Relaxed crystal structures

RbAgCrO4 (P31c), relaxed in r2SCAN:
{"group": "P31c", "cell": {"a": 5.646, "c": 9.287}, "sites": [["Rb", "2a", 0, 0, 0], ["Ag", "2b", "1/3", "2/3", 0.2267], ["Cr", "2b", "1/3", "2/3", 0.7995], ["O", "2b", "1/3", "2/3", 0.9756], ["O", "6c", 0.0807, 0.3709, 0.7416]]}

RbNa2BO3 (Pmmn), relaxed in r2SCAN:
{"group": "Pmmn", "origin": 2, "cell": {"a": 6.323, "b": 3.603, "c": 9.121}, "sites": [["Rb", "2a", 0.25, 0.25, 0.5653], ["Na", "4f", 0.505, 0.75, 0.1243], ["B", "2a", 0.25, 0.25, 0.2184], ["O", "2a", 0.25, 0.25, 0.0622], ["O", "4f", 0.4438, 0.25, 0.2873]]}

RbK5O3 (P3m1), relaxed in r2SCAN:
{"group": "P3m1", "cell": {"a": 4.529, "c": 11.251}, "sites": [["O", "1a", 0, 0, 0], ["O", "1c", "2/3", "1/3", 0.3506], ["O", "1b", "1/3", "2/3", 0.6755], ["Rb", "1a", 0, 0, 0.2593], ["K", "1a", 0, 0, 0.7554], ["K", "1c", "2/3", "1/3", 0.5934], ["K", "1c", "2/3", "1/3", 0.0836], ["K", "1b", "1/3", "2/3", 0.918], ["K", "1b", "1/3", "2/3", 0.4317]]}

RbK5O3 (R-3m), relaxed in r2SCAN:
{"group": "R-3m", "cell": {"a": 4.441, "c": 73.435}, "sites": [["Rb", "6c", 0, 0, 0.69], ["K", "6c", 0, 0, 0.3857], ["K", "6c", 0, 0, 0.0776], ["K", "6c", 0, 0, 0.7699], ["K", "6c", 0, 0, 0.4618], ["K", "6c", 0, 0, 0.1541], ["O", "6c", 0, 0, 0.0397], ["O", "6c", 0, 0, 0.4237], ["O", "6c", 0, 0, 0.8079]]}

Rb2Ba9O9 (I4/mmm), relaxed in r2SCAN:
{"group": "I4/mmm", "cell": {"a": 3.927, "c": 67.582}, "sites": [["O", "2a", 0, 0, 0], ["Ba", "2b", 0, 0, 0.5], ["Ba", "4e", 0, 0, 0.041], ["O", "4e", 0, 0, 0.0814], ["Ba", "4e", 0, 0, 0.1231], ["O", "4e", 0, 0, 0.1617], ["Rb", "4e", 0, 0, 0.2179], ["O", "4e", 0, 0, 0.4588], ["Ba", "4e", 0, 0, 0.4181], ["O", "4e", 0, 0, 0.3759], ["Ba", "4e", 0, 0, 0.3366]]}

RbBa3O3 (I4/mmm), relaxed in r2SCAN:
{"group": "I4/mmm", "cell": {"a": 5.444, "c": 30.524}, "sites": [["Ba", "2a", 0, 0, 0], ["Ba", "2b", 0, 0, 0.5], ["O", "4c", 0, 0.5, 0], ["O", "4e", 0, 0, 0.0915], ["O", "4e", 0, 0, 0.4143], ["Ba", "8g", 0, 0.5, 0.0914], ["Rb", "4e", 0, 0, 0.1991]]}

RbK5O3 (I-4m2), relaxed in r2SCAN:
{"group": "I-4m2", "cell": {"a": 4.529, "c": 39.268}, "sites": [["Rb", "4f", 0, 0.5, 0.007], ["K", "4f", 0, 0.5, 0.0905], ["K", "4f", 0, 0.5, 0.914], ["K", "4f", 0, 0.5, 0.17], ["K", "4f", 0, 0.5, 0.8317], ["K", "2c", 0, 0.5, 0.25], ["K", "2d", 0, 0.5, 0.75], ["O", "4e", 0, 0, 0.0484], ["O", "4e", 0, 0, 0.3712], ["O", "4e", 0, 0, 0.2096]]}

RbNa5O3 (I-4m2), relaxed in r2SCAN:
{"group": "I-4m2", "cell": {"a": 3.923, "c": 43.363}, "sites": [["Rb", "4f", 0, 0.5, 0.0556], ["Na", "4f", 0, 0.5, 0.1261], ["Na", "4f", 0, 0.5, 0.8794], ["Na", "4f", 0, 0.5, 0.1877], ["Na", "4f", 0, 0.5, 0.8142], ["Na", "2c", 0, 0.5, 0.25], ["Na", "2d", 0, 0.5, 0.75], ["O", "4e", 0, 0, 0.0942], ["O", "4e", 0, 0, 0.3446], ["O", "4e", 0, 0, 0.2185]]}

RbK5O3 (P4/nmm), relaxed in r2SCAN:
{"group": "P4/nmm", "origin": 2, "cell": {"a": 4.487, "c": 19.436}, "sites": [["Rb", "2c", 0.25, 0.25, 0.5411], ["K", "2a", 0.75, 0.25, 0], ["K", "4f", 0.75, 0.25, 0.164], ["K", "4f", 0.75, 0.25, 0.3269], ["O", "2c", 0.25, 0.25, 0.082], ["O", "2c", 0.25, 0.25, 0.7538], ["O", "2c", 0.25, 0.25, 0.4053]]}

RbK4NaO3 (P4/nmm), relaxed in r2SCAN:
{"group": "P4/nmm", "origin": 2, "cell": {"a": 4.369, "c": 19.111}, "sites": [["Rb", "2c", 0.25, 0.25, 0.543], ["Na", "2a", 0.75, 0.25, 0], ["K", "4f", 0.75, 0.25, 0.1526], ["K", "4f", 0.75, 0.25, 0.3209], ["O", "2c", 0.25, 0.25, 0.0665], ["O", "2c", 0.25, 0.25, 0.7626], ["O", "2c", 0.25, 0.25, 0.4031]]}

CsRbK4O3 (Ama2), relaxed in r2SCAN:
{"group": "Ama2", "cell": {"a": 6.373, "b": 6.396, "c": 20.035}, "sites": [["O", "4b", 0.25, 0.2477, 0], ["O", "4b", 0.25, 0.2435, 0.3432], ["O", "4b", 0.25, 0.2392, 0.6536], ["K", "4a", 0, 0, 0.0792], ["K", "4a", 0, 0.5, 0.0761], ["K", "4a", 0, 0, 0.9187], ["K", "4a", 0, 0.5, 0.9225], ["Rb", "4b", 0.25, 0.2836, 0.2088], ["Cs", "4b", 0.25, 0.2791, 0.7891]]}

CsRbK4O3 (I4mm), relaxed in r2SCAN:
{"group": "I4mm", "cell": {"a": 4.51, "c": 20.008}, "sites": [["O", "2a", 0, 0, 0], ["O", "2a", 0, 0, 0.343], ["O", "2a", 0, 0, 0.6537], ["K", "4b", 0, 0.5, 0.0777], ["K", "4b", 0, 0.5, 0.9207], ["Rb", "2a", 0, 0, 0.2082], ["Cs", "2a", 0, 0, 0.7895]]}

RbK5O3 (P4/nmm), relaxed in PBEsol:
{"group": "P4/nmm", "origin": 2, "cell": {"a": 4.469, "c": 19.326}, "sites": [["Rb", "2c", 0.25, 0.25, 0.5402], ["K", "2a", 0.75, 0.25, 0], ["K", "4f", 0.75, 0.25, 0.1641], ["K", "4f", 0.75, 0.25, 0.3271], ["O", "2c", 0.25, 0.25, 0.082], ["O", "2c", 0.25, 0.25, 0.7537], ["O", "2c", 0.25, 0.25, 0.4054]]}
